Relaxed structures: NaMnO4

One point defect at a time was put into NaMnO4: O vacancy (site 1 of 4); Mn vacancy. The perfect cell has 24 atoms. Its lattice was held, and the atoms relaxed.

NaMnO4 (P21/c), relaxed in r2SCAN+rVV10:
{"group": "P2_1/c", "cell": {"a": 5.596, "b": 8.192, "c": 8.866, "beta": 127.64}, "sites": [["Mn", "4e", 0.4115, 0.6864, 0.6641], ["Na", "4e", 0.0864, 0.0319, 0.3371], ["O", "4e", 0.2119, 0.6511, 0.0912], ["O", "4e", 0.2497, 0.5537, 0.4996], ["O", "4e", 0.2633, 0.2244, 0.7793], ["O", "4e", 0.4472, 0.6189, 0.8463]]}

A neutral Mn vacancy in NaMnO4 (P21/c), 24-atom cell, spin-polarized, relaxed in PBEsol (doubtful):
23
Lattice="-5.7417 0 -0.0252 -0.2514 0 -7.0865 0 -8.4508 0" pbc="T T T"
O -1.674 -7.894 -6.941
O -5.278 -2.929 -6.499
Mn -4.504 -1.589 -6.031
O -3.49 -5.114 -5.942
Na -1.5 -3.916 -5.75
O -2.992 -1.955 -5.665
O -5.826 -5.877 -4.971
Na -1.353 -7.933 -4.667
Mn -4.255 -5.711 -4.651
O -5.234 -0.957 -4.741
O -3.595 -7.133 -4.264
O -1.241 -2.814 -3.485
O -4.07 -4.708 -3.425
O -3.007 -2.216 -2.581
Na -4.329 -0.113 -2.474
O -0.729 -7.614 -2.36
O -0.87 -3.291 -2.416
O -3.013 -6.651 -1.497
O -2.612 -2.735 -1.521
Mn -1.476 -6.914 -1.108
Na -4.274 -4.642 -1.03
O -0.758 -5.525 -0.732
O -4.278 -0.539 -0.144
